Relaxed structures: Fm-3m ErAs(100) on Pm-3m MgAu(100)

5 cells of ErAs(100) on 8 of MgAu(100), with [031] along [011]; the film is strained by +1.4% and +1.4% in the plane and −0.2% along its normal. The learned potential PET-MAD placed the film on the substrate, for up to three pairs of terminations. DFT then relaxed up to 6 Å on each side of the interface, with the rest of the substrate held and the rest of the film rigid, and the same atoms of each slab alone.

The interface (25 As, 32 Au, 25 Er and 32 Mg atoms), relaxed in r2SCAN+rVV10:
114
Lattice="6.5066 6.5066 0 -6.5066 6.5066 0 0 0 38.4" pbc="T T F"
Mg -0.003 3.254 6.518
Mg 3.25 3.254 6.518
Mg -3.257 6.508 6.518
Mg -0.003 6.508 6.518
Mg 3.25 6.508 6.518
Mg 6.503 6.508 6.518
Mg -0.003 9.761 6.518
Mg 3.25 9.761 6.518
Au -1.628 1.627 7.992
Au 1.626 1.627 7.992
Au -4.881 4.881 7.992
Au -1.628 4.881 7.992
Au 1.626 4.881 7.992
Au 4.879 4.881 7.992
Au -1.628 8.134 7.992
Au 1.626 8.134 7.992
Mg -0.001 0.002 9.688
Mg -3.254 3.255 9.688
Mg -0.001 3.255 9.688
Mg 3.252 3.255 9.688
Mg -3.254 6.508 9.688
Mg -0.001 6.508 9.688
Mg 3.252 6.508 9.688
Mg -0.001 9.761 9.688
Au -1.627 1.627 11.29
Au 1.627 1.627 11.29
Au -4.88 4.88 11.29
Au -1.627 4.88 11.29
Au 1.627 4.88 11.29
Au 4.88 4.88 11.29
Au -1.627 8.133 11.29
Au 1.627 8.133 11.29
Mg -0.005 0.025 12.905
Mg -0.046 3.242 12.931
Mg -3.268 3.288 12.948
Mg -0.006 6.461 12.94
Mg 3.237 6.486 12.898
Mg -3.221 9.754 12.901
Mg 0.014 9.781 12.904
Mg -3.223 6.503 12.96
Au -1.588 11.414 14.448
Au 1.628 1.652 14.486
Au 1.595 4.772 14.53
Au 1.606 8.132 14.476
Au -4.901 4.952 14.586
Au -1.528 8.127 14.556
Au 4.795 8.144 14.551
Au -1.635 4.838 14.679
Mg 3.137 6.491 16.056
Mg -3.219 9.685 16.091
Mg 0.046 0.158 16.17
Mg -3.23 6.549 16.224
Mg 0.021 6.458 16.241
Mg 0.116 9.717 16.204
Mg -0.033 3.182 16.295
Mg 3.161 9.764 16.27
Au 4.897 4.915 17.384
Au 1.726 4.822 17.687
Au -1.661 4.86 17.738
Au -4.959 4.998 17.749
Au 4.726 8.009 17.72
Au -1.6 8.193 17.741
Au 1.639 7.986 17.866
Au -4.728 8.184 17.863
As 2.207 3.38 20.091
As 3.569 7.279 20.119
As -0.389 8.55 20.122
Er -0.334 2.066 20.223
As -5.567 5.922 20.154
Er 0.898 5.997 20.234
Er -2.99 7.211 20.231
Er 2.267 9.85 20.221
Er -1.679 11.144 20.192
As -1.659 4.653 20.254
As -0.362 2.045 23.024
Er 2.232 3.353 23.02
Er -5.572 5.944 23.033
As 0.94 5.957 23.028
As -2.975 7.26 23.027
Er 3.542 7.259 23.021
Er -0.375 8.556 23.027
As 2.231 9.852 23.023
As -1.673 11.159 23.012
Er -1.668 4.651 23.065
Er -0.367 2.049 25.869
As 2.235 3.35 25.869
As -1.669 4.651 25.869
As -5.573 5.953 25.869
Er 0.934 5.953 25.869
Er -2.97 7.254 25.869
As 3.537 7.254 25.869
As -0.367 8.555 25.869
Er 2.235 9.857 25.869
Er -1.669 11.158 25.869
As -0.371 2.052 28.75
As 0.93 5.956 28.75
As -2.974 7.257 28.75
As 2.231 9.86 28.75
As -1.673 11.162 28.75
Er 2.234 3.353 28.782
Er -1.67 4.654 28.782
Er -5.574 5.955 28.782
Er 3.535 7.257 28.782
Er -0.369 8.558 28.782
Er -0.372 2.053 31.573
Er 0.929 5.957 31.573
Er -2.975 7.259 31.573
Er 2.231 9.861 31.573
Er -1.673 11.163 31.573
As 2.233 3.354 31.716
As -1.671 4.655 31.716
As -5.575 5.957 31.716
As 3.534 7.258 31.716
As -0.37 8.559 31.716

The strained slab of Fm-3m ErAs(100) alone (25 As and 25 Er atoms), relaxed in r2SCAN+rVV10:
50
Lattice="6.5066 6.5066 0 -6.5066 6.5066 0 0 0 25.6" pbc="T T F"
As 2.233 3.336 7.036
As -1.671 4.638 7.036
As -5.575 5.939 7.036
As 3.534 7.24 7.036
As -0.37 8.542 7.036
Er -0.37 2.035 7.197
Er 0.931 5.939 7.197
Er -2.973 7.24 7.197
Er 2.232 9.843 7.197
Er -1.672 11.144 7.197
Er 2.233 3.336 9.932
Er -1.671 4.638 9.932
Er -5.575 5.939 9.932
Er 3.534 7.24 9.932
Er -0.37 8.541 9.932
As -0.37 2.035 9.963
As 0.931 5.939 9.963
As -2.973 7.24 9.963
As 2.233 9.843 9.963
As -1.671 11.144 9.963
Er -0.37 2.034 12.8
As 2.233 3.336 12.8
As -1.671 4.637 12.8
As -5.575 5.939 12.8
Er 0.932 5.939 12.8
Er -2.972 7.24 12.8
As 3.534 7.24 12.8
As -0.37 8.541 12.8
Er 2.233 9.842 12.8
Er -1.671 11.144 12.8
As -0.374 2.038 15.68
Er 2.231 3.339 15.713
Er -1.673 4.64 15.713
Er -5.576 5.941 15.713
As 0.928 5.942 15.68
As -2.976 7.243 15.68
Er 3.533 7.242 15.713
Er -0.371 8.544 15.713
As 2.229 9.846 15.68
As -1.675 11.147 15.68
Er -0.374 2.039 18.504
Er 0.927 5.943 18.504
Er -2.977 7.244 18.504
Er 2.228 9.847 18.504
Er -1.676 11.148 18.504
As 2.231 3.34 18.647
As -1.673 4.641 18.647
As -5.577 5.942 18.647
As 3.532 7.244 18.647
As -0.372 8.545 18.647

The interface (25 As, 32 Au, 25 Er and 32 Mg atoms), relaxed in r2SCAN+rVV10:
114
Lattice="6.5066 6.5066 0 -6.5066 6.5066 0 0 0 40.32" pbc="T T F"
Au 1.624 1.624 7.39
Au -1.629 4.878 7.39
Au 1.624 4.878 7.39
Au 4.877 4.878 7.39
Au -1.629 8.131 7.39
Au 1.624 8.131 7.39
Au 4.877 8.131 7.39
Au 1.624 11.384 7.39
Mg -0.003 3.252 8.854
Mg 3.251 3.252 8.854
Mg -3.256 6.505 8.854
Mg -0.003 6.505 8.854
Mg 3.251 6.505 8.854
Mg 6.504 6.505 8.854
Mg -0.003 9.758 8.854
Mg 3.251 9.758 8.854
Au -1.627 1.628 10.561
Au 1.627 1.628 10.561
Au -4.88 4.881 10.561
Au -1.627 4.881 10.561
Au 1.627 4.881 10.561
Au 4.88 4.881 10.561
Au -1.627 8.135 10.561
Au 1.627 8.135 10.561
Mg 0 0 12.168
Mg -3.253 3.253 12.168
Mg 0 3.253 12.168
Mg 3.253 3.253 12.168
Mg -3.253 6.507 12.168
Mg 0 6.507 12.168
Mg 3.253 6.507 12.168
Mg 0 9.76 12.168
Au -1.597 1.634 13.791
Au 1.629 1.665 13.787
Au -1.641 4.904 13.791
Au 1.668 4.886 13.791
Au -1.662 8.135 13.78
Au 1.628 8.099 13.793
Au -1.62 11.349 13.784
Au 1.599 11.38 13.791
Mg 3.241 9.754 15.302
Mg 0.076 3.333 15.416
Mg 3.341 6.434 15.422
Mg -6.499 6.506 15.393
Mg -0.016 6.508 15.392
Mg -3.332 6.586 15.43
Mg -0.071 9.675 15.434
Mg -3.235 9.765 15.521
Au -1.529 1.653 16.884
Au -1.663 4.967 16.89
Au 1.642 8.018 16.912
Au 1.527 11.365 16.915
Au 1.579 1.731 17.237
Au 1.711 4.95 17.215
Au -1.724 8.068 17.28
Au -1.529 11.299 17.265
Mg 3.249 9.742 18.219
Mg -0.168 3.418 18.572
Mg -3.413 6.334 18.599
Mg 3.434 6.657 18.577
Mg 0.167 9.585 18.609
Mg 0.012 0.043 18.654
Mg 3.25 3.281 18.747
Mg -0.014 6.484 18.652
As -0.625 4.639 21.113
As -4.542 5.961 21.138
As 4.548 7.236 21.125
As 0.648 8.565 21.156
As 3.254 3.346 21.348
Er 0.704 2.02 21.428
Er -3.247 3.352 21.406
Er 1.941 5.907 21.435
Er -1.924 7.304 21.415
Er -0.698 11.168 21.423
As -3.245 3.348 24.134
Er -0.644 4.647 24.148
As -1.939 7.244 24.149
Er 4.559 7.249 24.148
As 0.65 2.039 24.153
Er 3.26 3.345 24.197
Er -4.545 5.951 24.15
As 1.952 5.955 24.156
Er 0.655 8.556 24.151
As -0.64 11.162 24.152
Er 0.657 2.045 26.991
Er -3.247 3.346 26.991
As 3.26 3.346 26.991
As -0.644 4.648 26.991
As -4.548 5.949 26.991
Er 1.958 5.949 26.991
Er -1.945 7.25 26.991
As 4.561 7.25 26.991
As 0.657 8.552 26.991
Er -0.644 11.154 26.991
As 0.653 2.049 29.872
Er 3.258 3.349 29.905
As -3.251 3.35 29.872
Er -0.646 4.651 29.905
Er -4.55 5.952 29.905
As 1.954 5.953 29.872
As -1.95 7.254 29.872
Er 4.559 7.253 29.905
Er 0.656 8.555 29.905
As -0.648 11.158 29.872
Er 0.652 2.05 32.695
Er -3.251 3.351 32.695
Er 1.954 5.954 32.695
Er -1.95 7.255 32.695
Er -0.649 11.159 32.695
As 3.257 3.35 32.838
As -0.646 4.652 32.838
As -4.551 5.953 32.838
As 4.559 7.254 32.838
As 0.655 8.556 32.838
